Relaxed surfaces of TeSb4Se5 (R-3m)

Miller indices refer to the conventional cell with roughly a = 4.1 Å, c = 57.1 Å. A slab's termination, or an adsorbate's site, needn't be the most stable one. Unless it was free, the lattice is the bulk crystal's, which may come from another functional.

A (0001) slab (4 Sb, 5 Se and 1 Te atoms), relaxed in r2SCAN+rVV10 with the first 4 atoms held:
10
Lattice="4.0739 0 0 -2.0369 3.5281 0 0 0 31.0274" pbc="T T F"
Sb 0 0 12.81
Se 0 2.352 14.325
Se 2.037 1.176 17.122
Sb 0 0 18.646
Se 0 0 7.151
Sb 0 2.352 8.664
Te 2.037 1.176 10.74
Se 0 2.352 20.494
Sb 2.037 1.176 22.36
Se 0 0 23.875

A (1 0 -1 10) slab (16 Sb, 20 Se and 4 Te atoms), relaxed in r2SCAN+rVV10 with the first 20 atoms held:
40
Lattice="4.0739 0 0 0 22.8102 0 0 0 23.8919" pbc="T T F"
Se 2.037 7.294 10.163
Se 0 18.519 10.271
Te 0 0 10.434
Sb 2.037 2.387 10.371
Sb 0 9.206 10.385
Se 2.037 11.405 10.434
Sb 0 13.604 10.484
Sb 2.037 20.424 10.498
Se 0 4.291 10.598
Se 2.037 15.516 10.706
Se 0 9.113 13.186
Se 2.037 20.338 13.294
Sb 0 4.205 13.394
Sb 2.037 11.025 13.408
Te 2.037 1.819 13.457
Se 0 13.224 13.457
Sb 2.037 15.423 13.507
Sb 0 22.243 13.521
Se 2.037 6.11 13.621
Se 0 17.335 13.729
Te 2.037 20.889 7.327
Se 0 5.408 7.366
Se 2.037 16.568 7.44
Sb 2.037 7.113 7.485
Se 0 9.62 7.529
Sb 0 0.217 7.568
Sb 0 18.258 7.592
Sb 2.037 11.55 7.719
Se 2.037 2.352 7.801
Se 0 13.626 7.905
Se 2.037 11.003 15.987
Se 0 22.277 16.091
Sb 0 13.079 16.173
Sb 2.037 1.602 16.324
Sb 2.037 6.371 16.3
Se 2.037 15.009 16.363
Sb 0 17.516 16.407
Se 0 8.062 16.452
Se 2.037 19.221 16.526
Te 0 3.74 16.565

A (10-17) slab (16 Sb, 20 Se and 4 Te atoms), relaxed in r2SCAN+rVV10 with the first 15 atoms held:
40
Lattice="4.0739 0 0 -2.0369 21.2078 0 0 0 27.2878" pbc="T T F"
Sb 2.037 19.471 11.442
Se 2.037 0.115 11.938
Se 0 3.15 11.936
Sb 2.037 5.01 12.428
Se 0 7.18 12.79
Sb 2.037 9.35 13.152
Se 0 11.211 13.645
Se 2.037 14.245 13.643
Sb 0 16.098 14.139
Te 2.037 18.469 14.416
Sb 0 20.84 14.693
Se 0 1.485 15.189
Se 2.037 4.519 15.187
Sb 0 6.38 15.68
Se 2.037 8.55 16.042
Se 2.037 11.115 7.37
Sb 0 12.78 7.698
Te 2.037 15.533 7.767
Sb 0 17.701 8.288
Se 2.037 19.737 8.847
Se 2.037 1.688 8.895
Sb 0 3.358 9.26
Se 2.037 5.835 9.653
Sb 0 7.718 10.119
Se 0 12.749 10.368
Se 2.037 9.75 10.622
Sb 2.037 14.647 10.709
Te 0 17.061 11.048
Sb 0 10.801 16.478
Se 0 15.772 16.671
Se 2.037 12.674 16.859
Sb 2.037 17.85 17.226
Te 0 19.934 17.759
Sb 0 1.366 17.879
Se 0 6.027 18.248
Se 2.037 3.019 18.272
Sb 2.037 8.05 18.694
Se 0 9.977 19.19
Sb 2.037 12.504 19.536
Se 0 14.17 19.871

A (10-14) slab (16 Sb, 20 Se and 4 Te atoms), relaxed in r2SCAN+rVV10 with the first 16 atoms held:
40
Lattice="4.0739 0 0 0 20.1031 0 0 0 27.5608" pbc="T T F"
Sb 0 8.794 11.357
Sb 0 18.633 11.408
Te 2.037 0.826 12.065
Se 2.037 10.877 12.065
Sb 0 3.121 12.723
Sb 0 12.96 12.774
Se 2.037 4.869 13.511
Se 2.037 14.716 13.561
Se 0 7.864 14
Se 0 17.711 14.049
Sb 2.037 9.62 14.787
Sb 2.037 19.459 14.838
Te 0 1.651 15.495
Se 0 11.703 15.495
Sb 2.037 3.946 16.153
Sb 2.037 13.785 16.204
Se 0 5.998 7.429
Se 0 15.715 7.459
Sb 2.037 7.583 8.039
Sb 2.037 17.294 8.082
Te 0 19.963 8.528
Se 0 10.026 8.747
Sb 2.037 1.855 9.388
Sb 2.037 11.819 9.52
Se 0 3.828 10.261
Se 0 13.759 10.344
Se 2.037 6.996 10.654
Se 2.037 16.817 10.717
Se 0 5.763 16.844
Se 0 15.584 16.907
Se 2.037 8.821 17.217
Se 2.037 18.752 17.3
Sb 0 10.761 18.041
Sb 0 0.622 18.173
Se 2.037 12.554 18.814
Te 2.037 2.617 19.033
Sb 0 5.286 19.479
Sb 0 14.997 19.522
Se 2.037 6.864 20.101
Se 2.037 16.582 20.132
